Relaxed structures: amorphous Zn54In35Zr11 oxide

A learned potential made each cell by melting and quenching, and DFT then relaxed it at 0 K.

A cell of the glass, with its volume free (In16O58Zn24Zr5), relaxed in r2SCAN+rVV10:
103
Lattice="10.9152 0 0 0 10.9152 0 0 0 10.9152" pbc="T T T"
Zn 5.121 3.266 0.189
O 9.503 10.244 0.18
Zn 5.329 6.469 0.287
O 1.364 7.628 0.256
O 1.93 10.804 0.343
O 9.516 4.412 0.494
O 6.398 4.819 0.621
O 6.598 7.957 0.624
In 3.99 0.411 0.715
In 10.743 6.31 0.699
Zn 8.625 8.634 0.943
In 0.056 0.49 1.057
Zn 7.222 0.618 1.069
O 0.419 2.598 1.192
Zn 1.939 3.886 1.212
O 5.586 1.728 1.507
O 3.772 3.804 1.713
O 4.382 6.834 1.922
In 2.444 7.381 1.942
O 4.099 9.599 1.891
O 8.643 1.593 2.091
O 7.514 9.946 2.242
Zr 9.649 3.267 2.305
O 1.235 5.53 2.301
O 9.926 7.637 2.268
Zn 6.751 5.128 2.436
In 5.85 8.635 2.541
O 2.929 1.145 2.644
Zn 4.089 5.224 2.949
O 10.87 -0.001 3.175
Zr 4.584 2.27 3.247
O 8.47 4.638 3.24
O 6.797 6.889 3.292
Zn 3.042 10.103 3.414
Zn 0.034 8.902 3.538
O 1.91 8.372 3.657
In 8.703 10.882 3.654
O 0.021 3.167 3.833
O 5.66 4.092 3.849
In 8.822 6.809 3.916
In 1.477 1.67 4.16
Zn 0.704 5.003 4.163
O 5.272 0.87 4.424
O 3.139 3.1 4.54
O 9.142 8.933 4.548
O 3.902 6.198 4.619
O 5.435 8.962 4.615
Zn 7.254 4.26 4.986
O 10.332 6.073 5.124
O 2.516 10.87 5.088
O 8.229 0.981 5.347
In 5.81 7.084 5.287
In 2.239 7.308 5.616
O 7.619 6.154 5.707
Zn 4.596 10.329 5.748
Zn 6.461 1.598 5.774
O 1.865 5.147 5.754
Zr 3.914 4.44 5.881
O 0.844 1.872 6.189
O 0.746 8.649 6.161
O 8.362 3.548 6.341
O 5.462 3.173 6.463
In 9.543 8.989 6.546
In 9.663 1.886 6.67
O 3.475 8.862 6.678
Zn 1.283 3.632 6.923
In 9.301 5.397 6.902
Zr 1.522 10.582 6.855
O 4.907 6.079 6.958
O 10.397 10.845 6.965
O 5.572 0.472 7.237
O 3.08 3.812 7.742
O 9.717 7.245 7.771
O 10.542 3.902 7.908
O 2.783 0.725 7.977
O 2.28 6.811 8.013
In 4.382 2.086 8.187
Zn 7.436 3.3 8.166
Zn 0.625 7.688 8.161
Zr 4.172 7.778 8.275
O 8.426 1.686 8.442
O 8.519 9.536 8.352
In 7.113 0.089 8.541
Zn 5.762 5.219 8.514
O 7.752 5.255 8.635
O 6.198 8.064 8.558
O 0.892 9.538 8.728
Zn 8.093 7.632 8.939
Zn 2.601 5.212 9.146
O 5.772 3.313 9.206
Zn 10.089 10.507 9.209
O 4.34 6.047 9.631
Zn 1.96 1.148 9.666
O 0.064 1.346 9.704
O 3.867 9.052 9.796
In 10.666 3.356 9.935
O 3.633 1.991 10.28
Zn 5.763 9.084 10.278
Zn 1.996 9.161 10.253
O 6.192 0.043 10.409
O 1.253 4.747 10.429
Zn 7.987 5.379 10.583
O 9.034 7.067 10.595

A cell of the glass, with its volume free (In16O59Zn25Zr5), relaxed in r2SCAN+rVV10:
105
Lattice="11.0033 0 0 0 11.0033 0 0 0 11.0033" pbc="T T T"
O 2.799 4.981 0.031
O 6.063 6.776 0.35
In 0.664 0.408 0.383
O 8.883 7.41 0.521
Zn 0.068 8.195 0.989
O 1.58 9.608 1.024
Zn 3.497 3.457 1.108
Zn 1.066 4.918 1.113
In 3.791 6.673 1.106
Zn 5.694 9.639 1.099
In 8.611 10.204 1.06
Zn 9.792 2.83 1.241
O 8.606 4.404 1.228
Zn 6.853 3.675 1.257
O 5.382 0.594 1.528
O 5.002 4.705 1.492
O 1.386 6.798 1.547
O 4.033 8.78 1.457
O 9.147 1.084 2.02
In 7.547 6.958 2.056
O 0.368 3.635 2.314
O 10.074 9.329 2.303
O 7.124 9.063 2.396
O 1.297 0.715 2.543
In 2.652 9.923 2.783
O 3.582 2.814 2.907
O 6.513 3.057 3.064
O 3.578 6.075 3.201
Zr 5.202 1.35 3.388
Zn 1.602 2.458 3.365
Zn 1.682 6.817 3.397
Zn 10.656 10.99 3.375
O 6.404 5.924 3.521
O 9.148 6.477 3.49
Zr 4.907 4.421 3.621
Zn 10.493 4.844 3.553
Zn 8.393 1.891 3.712
Zn 9.755 8.23 3.987
O 4.026 10.871 4.045
Zn 6.799 9.692 4.175
O 2.435 8.435 4.263
O 6.89 0.659 4.407
O 9.185 3.607 4.427
In 7.935 5.169 4.663
O 0.637 5.929 4.652
O 9.9 1.109 4.868
O 10.904 9.526 4.854
In 4.041 7.17 4.997
O 4.933 2.639 5.076
O 1.462 2.989 5.22
O 5.478 8.618 5.328
O 8.276 8.957 5.271
O 4.574 5.204 5.531
Zn 10.587 2.7 5.855
Zn 3.214 2.784 5.865
Zn 4.355 10.25 5.91
In 9.425 10.536 6.144
In 1.335 8.78 6.17
Zn 6.494 1.609 6.252
O 7.377 5.929 6.506
In 1.06 5.597 6.603
In 7.052 7.985 6.661
O 2.64 10.264 6.707
O 2.794 7.128 6.756
O 10.364 4.336 7.036
Zn 5.706 4.643 6.97
O 5.73 10.985 6.995
O 6.947 3.232 7.148
O 0.048 7.39 7.188
O 8.315 0.59 7.591
O 3.303 2.267 7.697
Zn 8.704 5.129 7.704
O 10.866 10.046 7.66
In 1.893 0.721 7.903
O 0.113 1.832 7.896
O 8.199 9.033 8.226
Zn 4.098 7.09 8.268
O 1.613 4.755 8.436
O 5.812 8.049 8.353
O 4.777 5.198 8.635
Zr 10.199 8.38 8.716
Zr 6.683 10.459 8.683
Zn 9.838 0.54 8.846
Zn 7.357 2.734 8.975
O 8.884 6.616 8.983
Zr 10.822 3.551 9.071
In 3.311 3.758 9.138
O 8.872 3.871 9.268
O 7.05 1.046 9.808
O 4.757 10.445 9.769
O 1.864 10.947 9.755
Zn 1.57 6.309 9.862
In 7.302 7.673 9.919
O 3.268 7.407 10.01
O 0.491 7.906 10.08
In 3.038 9.409 10.445
O 9.97 10.385 10.411
O 6.089 3.319 10.463
O 0.059 5.046 10.483
Zn 5.567 5.149 10.452
In 5.111 1.34 10.604
O 3.284 2.289 10.63
O 10.848 2.206 10.673
O 7.095 9.591 10.725
Zn 9.23 5.575 10.781

A cell of the glass, with its volume free (In16O58Zn24Zr5), relaxed in r2SCAN+rVV10:
103
Lattice="11.011 0 0 0 11.011 0 0 0 11.011" pbc="T T T"
Zn 10.739 2.462 0.117
Zn 8.53 0.437 0.269
O 0.792 0.891 0.402
Zn 10.091 8.174 0.48
O 7.086 5.29 0.582
O 1.969 6.771 0.597
Zn 5.456 4.353 0.972
Zn 0.677 5.548 1.022
O 3.632 0.883 1.308
In 8.862 4.586 1.252
Zr 5.638 1.382 1.363
O 4.301 8.574 1.523
Zn 7.255 7.135 1.573
O 7.71 1.289 1.711
O 9.206 6.738 1.676
O 0.254 8.887 1.76
O 9.992 2.928 1.909
In 2.228 8.293 1.928
In 1.546 0.683 2.311
O 5.442 3.346 2.605
Zn 4.356 10.018 2.794
O 0.418 5.365 2.933
O 8.106 9.375 2.967
Zn 0.432 3.432 3.149
O 2.048 2.493 3.177
O 2.406 10.056 3.229
Zn 7.587 0.17 3.347
O 5.595 0.345 3.259
Zn 3.685 3.279 3.253
O 6.274 6.701 3.252
O 10.652 0.465 3.36
O 8.476 4.528 3.448
In 10.165 9.388 3.4
Zn 9.691 6.131 3.492
Zn 8.961 2.501 3.56
Zn 6.573 4.675 3.662
O 2.423 7.571 3.978
O 3.504 4.952 4.293
Zn 1.696 5.801 4.306
In 4.472 6.954 4.363
In 7.348 8.181 4.537
O 9.373 7.593 4.663
O 4.501 9.064 4.672
O 8.032 1.364 4.797
O 10.637 2.923 4.869
O 0.243 9.46 5.185
Zn 5.499 10.809 5.198
Zr 2.375 9.383 5.328
In 11.001 0.87 5.372
O 6.127 4.213 5.468
O 2.038 0.407 5.593
O 0.644 5.94 5.913
O 6.371 6.965 5.947
O 6.948 9.735 5.87
O 4.921 1.461 5.98
Zn 6.832 2.327 6.076
In 10.22 4.39 6.222
In 4.206 4.447 6.274
O 3.855 6.618 6.464
In 10.42 7.908 6.508
Zn 8.251 10.826 6.768
O 8.286 3.68 6.896
O 3.698 9.876 7.003
O 9.954 0.864 7.117
Zr 3.312 1.071 7.06
O 2.869 3.123 7.148
Zr 7.157 5.385 7.08
O 9.297 6.113 7.212
Zn 2.077 6.53 7.192
O 1.466 8.391 7.165
In 5.246 8.24 7.346
O 9.357 9.309 7.724
O 7.295 1.255 7.766
O 5.52 4.435 7.99
O 10.715 3.689 8.14
Zn 8.969 2.344 8.186
O 1.532 0.284 8.517
Zn 1.559 3.6 8.589
O 7.017 6.744 8.553
Zn 2.389 9.4 8.555
O 6.223 9.485 8.744
O 1.625 5.654 8.83
O 4.281 1.21 8.882
Zn 6.11 0.463 8.994
In 10.503 10.873 8.953
In 10.476 5.596 9.073
O 4.283 7.682 9.244
In 8.095 8.47 9.277
In 4.458 3.361 9.427
O 9.833 7.336 9.822
O 9.483 1.558 9.901
Zn 2.996 6.404 10.048
O 2.506 2.98 10.106
Zn 5.978 6.275 10.07
O 3.016 9.78 10.316
In 2.629 0.87 10.384
O 9.277 9.873 10.504
O 4.448 5.207 10.595
Zr 4.962 9.138 10.658
O 5.766 2.703 10.88
O 10.553 4.501 10.9
O 6.688 7.991 10.99
O 5.98 10.909 10.958

A cell of the glass, with its volume free (In16O59Zn25Zr5), relaxed in r2SCAN+rVV10:
105
Lattice="10.9572 0 0 0 10.9572 0 0 0 10.9572" pbc="T T T"
O 6.763 5.394 0.031
In 10.262 3.897 0.134
O 0.93 7.672 0.272
O 9.767 5.978 0.387
Zn 10.167 8.706 0.368
Zr 8.09 1.465 0.602
Zn 5.576 3.901 0.73
Zn 3.444 0.908 0.944
O 8.407 3.409 1.021
Zn 8.078 6.406 1.225
Zn 0.145 0.823 1.298
Zr 2.303 3.752 1.348
O 4.036 4.722 1.52
O 8.62 8.35 1.529
O 3.649 8.885 1.523
Zn 3.952 6.732 1.647
Zn 6.947 9.356 1.71
O 6.851 0.357 1.753
O 1.788 1.713 1.773
Zn 0.162 6.265 1.827
O 0.062 9.925 1.761
O 0.321 4.234 2.125
In 1.624 8.624 2.103
O 9.425 1.21 2.186
O 2.11 6.472 2.43
O 5.92 3.182 2.526
O 4.107 0.613 2.755
Zn 7.824 3.798 2.827
O 7.619 5.689 2.99
Zn 9.486 9.052 3.177
Zn 4.336 9.633 3.258
O 10.833 7.596 3.35
O 6.096 8.73 3.398
In 6.046 1.311 3.478
O 2.612 3.652 3.532
O 4.572 6.449 3.528
Zn 2.61 1.613 3.575
In 4.596 4.263 3.745
O 2.592 8.955 4.05
Zn 0.741 4.109 4.078
In 9.622 1.43 4.181
Zr 6.516 6.812 4.235
O 7.795 2.498 4.338
In 2.609 6.846 4.447
O 8.762 10.454 4.484
O 8.35 7.846 4.74
O 5.01 2.561 5.132
O 5.568 10.92 5.068
O 0.331 0.263 5.227
O 10.692 2.909 5.237
O 0.977 5.678 5.284
In 10.176 6.924 5.254
O 2.503 1.528 5.428
O 5.828 5.1 5.364
In 7.025 9.499 5.36
Zn 1.732 9.85 5.509
Zn 6.71 3.402 5.778
O 6.126 7.709 6.13
O 0.093 8.617 6.35
Zr 4.304 1.049 6.364
O 9.01 5.579 6.379
O 3.3 6.879 6.384
In 9.793 10.316 6.402
O 3.341 10.128 6.693
Zr 1.005 1.683 6.779
Zn 4.53 5.512 7.04
In 9.639 3.685 7.1
Zn 7.462 6.553 7.097
Zn 4.282 8.417 7.096
Zn 1.502 5.4 7.162
O 7.874 10.148 7.228
O 9.764 1.363 7.348
O 7.611 3.042 7.414
O 0.762 3.538 7.622
Zn 7.527 1.126 7.884
O 5.55 1.184 7.917
O 2.832 1.746 7.951
O 0.797 10.863 8.056
O 6.103 5.421 8.159
O 3.051 5.063 8.358
In 0.571 8.67 8.445
O 0.454 6.563 8.493
O 5.428 8.641 8.629
Zn 2.709 10.707 8.592
O 8.049 7.287 8.856
O 2.56 8.627 9.022
Zn 2.461 3.353 9.122
Zn 10.121 0.516 9.213
O 9.315 4.319 9.167
In 7.579 9.339 9.22
In 7.253 4.049 9.297
Zn 9.66 6.296 9.37
O 9.873 9.425 9.518
Zn 4.833 1.664 9.635
O 8.006 0.425 9.744
In 5.993 6.85 9.734
In 2.138 6.463 9.88
O 3.789 0.06 10.223
O 6.388 2.543 10.478
In 4.241 9.018 10.452
O 1.381 4.486 10.6
O 4.063 6.851 10.644
O 10.266 1.744 10.685
O 3.483 2.689 10.796
O 6.372 8.72 10.943

A cell of the glass, with its volume free (In16O59Zn25Zr5), relaxed in r2SCAN+rVV10:
105
Lattice="11.0284 0 0 0 11.0284 0 0 0 11.0284" pbc="T T T"
O 4.226 2.598 0.005
O 0.48 10.167 0.077
Zn 0.125 5.736 0.154
O 3.852 9.171 0.197
In 8.593 3.574 0.27
Zn 5.225 4.21 0.288
Zn 10.683 8.378 0.331
Zn 10.033 0.4 0.541
O 4.075 5.852 0.511
O 1.293 7.254 0.564
O 9.328 5.502 0.718
O 6.453 10.229 0.929
O 10.383 2.335 1.002
Zn 2.154 9.893 1.004
Zn 2.634 4.76 1.382
Zn 7.946 9.005 1.406
O 7.348 2.578 1.509
O 7.022 7.08 1.677
Zn 7.326 0.724 1.759
In 3.876 2.069 1.947
O 3.145 0.176 2.012
O 8.995 10.768 1.982
O 9.664 8.181 2.076
In 4.822 9.996 2.219
O 5.043 4.048 2.36
In 5.053 6.376 2.417
O 2.12 3.102 2.536
Zn 1.459 7.106 2.541
In 8.899 6.329 2.658
O 1.386 9.048 2.692
In 0.181 2.314 2.887
O 2.939 5.828 3.025
O 5.448 1.293 3.134
O 0.037 5.872 3.129
O 4.246 8.246 3.149
In 10.437 9.7 3.256
Zr 6.655 3.183 3.439
O 7.658 4.885 3.652
O 6.325 9.735 3.808
O 0.183 0.589 3.972
O 8.083 1.864 4.147
Zn 2.489 3.906 4.249
Zn 2.207 9.281 4.42
O 10.759 3.426 4.534
Zn 7.503 0.062 4.619
O 5.406 6.501 4.67
O 9.142 6.758 4.739
Zn 3.229 6.409 4.887
Zr 5.221 8.588 5.04
O 9.062 10.043 4.951
Zr 10.879 5.389 5.056
O 3.77 10.387 5.114
In 4.758 1.184 5.204
O 5.777 3.129 5.307
O 0.37 9.153 5.253
O 3.14 2.564 5.514
Zn 9.082 2.812 5.484
O 1.842 5.228 5.475
In 7.301 5.879 5.59
O 3.107 8.067 5.711
Zr 10.661 0.033 5.879
In 9.475 8.277 6.134
O 6.36 0.198 6.239
O 7.245 8.021 6.239
O 9.046 4.607 6.318
Zn 4.657 3.798 6.681
O 9.775 1.57 6.805
O 10.812 6.687 6.816
O 1.397 0.308 6.914
In 1.905 2.318 7.208
O 5.864 5.31 7.221
O 4.947 8.823 7.227
In 3.176 9.992 7.177
Zn 6.77 9.557 7.315
O 0.696 3.933 7.666
O 9.944 9.731 7.654
Zn 1.167 7.528 7.949
O 4.109 0.746 7.967
Zn 6.061 1.029 8.07
In 5.016 6.973 8.146
O 3.505 3.516 8.2
Zr 10.006 5.106 8.152
Zn 8.943 1.901 8.504
O 7.136 2.516 8.461
Zn 6.981 4.388 8.587
O 1.866 9.171 8.563
O 8.29 5.93 8.688
O 3.055 6.701 8.777
In 2.126 4.877 8.989
O 6.812 10.427 9.016
In 0.551 10.715 9.003
Zn 8.679 9.878 9.238
O 1.564 1.569 9.345
O 0.308 6.195 9.26
Zn 3.58 1.813 9.486
O 9.748 3.489 9.546
O 9.682 0.533 9.672
O 5.978 7.644 9.794
Zn 5.596 9.492 10.297
Zn 0.426 2.704 10.388
O 6.88 4.661 10.555
In 7.649 6.691 10.597
O 8.868 8.478 10.562
Zn 3.153 7.43 10.719
O 1.479 4.29 10.914

A cell of the glass, with its volume free (In16O58Zn24Zr5), relaxed in r2SCAN+rVV10:
103
Lattice="10.919 0 0 0 10.919 0 0 0 10.919" pbc="T T T"
O 2.337 6.048 0.16
O 0.106 1.6 0.339
Zn 3.577 7.688 0.381
O 10.85 4.565 0.541
Zn 4.924 0.221 0.606
O 7.945 4.679 0.682
O 2.167 9.048 0.796
Zn 0.673 7.963 1.036
O 5.656 2.257 1.138
In 7.24 8.391 1.071
O 2.678 3.058 1.25
Zn 5.878 5.584 1.237
O 5.167 7.411 1.485
O 6.315 10.112 1.56
O 8.873 2.022 1.725
In 9.465 5.862 1.7
In 1.737 4.852 1.807
Zn 4.057 2.222 2.308
O 4.069 0.261 2.38
Zn 10.679 2.002 2.419
Zn 2.38 10.281 2.435
In 7.257 2.985 2.461
O 0.44 6.701 2.462
O 8.135 7.261 2.504
O 6.069 4.646 2.863
O 1.257 0.839 3.076
O 0.709 3.684 3.205
Zn 4.268 7.599 3.181
O 3.009 5.827 3.282
O 8.841 4.656 3.425
In 5.803 10.543 3.521
Zn 7.315 6.023 3.83
O 2.812 8.8 3.813
O 6.657 1.539 3.923
O 3.785 2.801 4.146
In 1.546 7.021 4.219
O 9.306 10.365 4.233
Zn 1.897 2.373 4.251
In 4.531 4.78 4.295
O 9.888 2.074 4.425
Zn 0.034 0.304 4.516
O 5.363 6.706 4.477
Zr 10.255 4.055 4.766
Zn 8.321 1.048 4.99
O 6.774 9.351 5.029
O 4.505 10.874 5.249
O 0.017 6.073 5.302
In 8.81 8.746 5.269
O 7.998 6.895 5.471
In 5.251 1.959 5.612
O 5.816 3.967 5.686
O 1.356 10.737 5.783
O 1.272 3.311 5.888
Zr 3.059 9.643 5.932
Zn 6.099 7.55 6.002
O 2.192 7.695 6.15
O 9.055 3.978 6.44
O 6.985 1.046 6.577
Zn 6.276 10.142 6.789
Zn 8.438 5.722 6.915
O 4.763 8.671 6.973
In 0.343 7.068 7.108
O 10.017 8.9 7.06
O 9.869 1.463 7.164
O 3.883 2.005 7.242
Zn 5.492 4.749 7.371
Zr 2.491 3.487 7.522
In 0.404 0.109 7.645
O 3.631 5.272 7.613
Zn 10.597 3.309 7.719
O 6.649 6.273 7.748
Zn 3.265 7.309 7.838
In 8.093 2.302 7.877
O 2.545 10.1 7.97
O 0.922 4.829 8.132
O 7.361 9.349 8.311
O 9.538 6.601 8.366
O 6.52 3.51 8.536
Zn 3.823 0.522 8.555
O 1.258 2.05 8.563
Zn 6.006 7.901 8.834
O 1.434 7.535 8.856
O 9.19 3.967 9.087
Zr 9.19 8.506 9.148
O 10.813 9.968 9.43
O 4.258 7.526 9.509
O 5.464 0.672 9.635
O 3.312 3.378 9.569
In 7.503 5.294 9.587
Zn 1.841 9.361 9.708
Zn 7.211 10.797 9.749
O 8.415 1.389 9.785
Zn 3.694 5.431 9.756
In 0.423 5.869 9.851
In 5.334 2.844 10.103
O 7.472 7.357 10.151
O 5.458 4.978 10.434
O 2.98 0.421 10.455
Zr 1.957 2.058 10.561
Zn 9.807 0.21 10.749
O 8.529 9.681 10.814
In 9.339 3.044 10.911
O 10.145 7.352 10.887
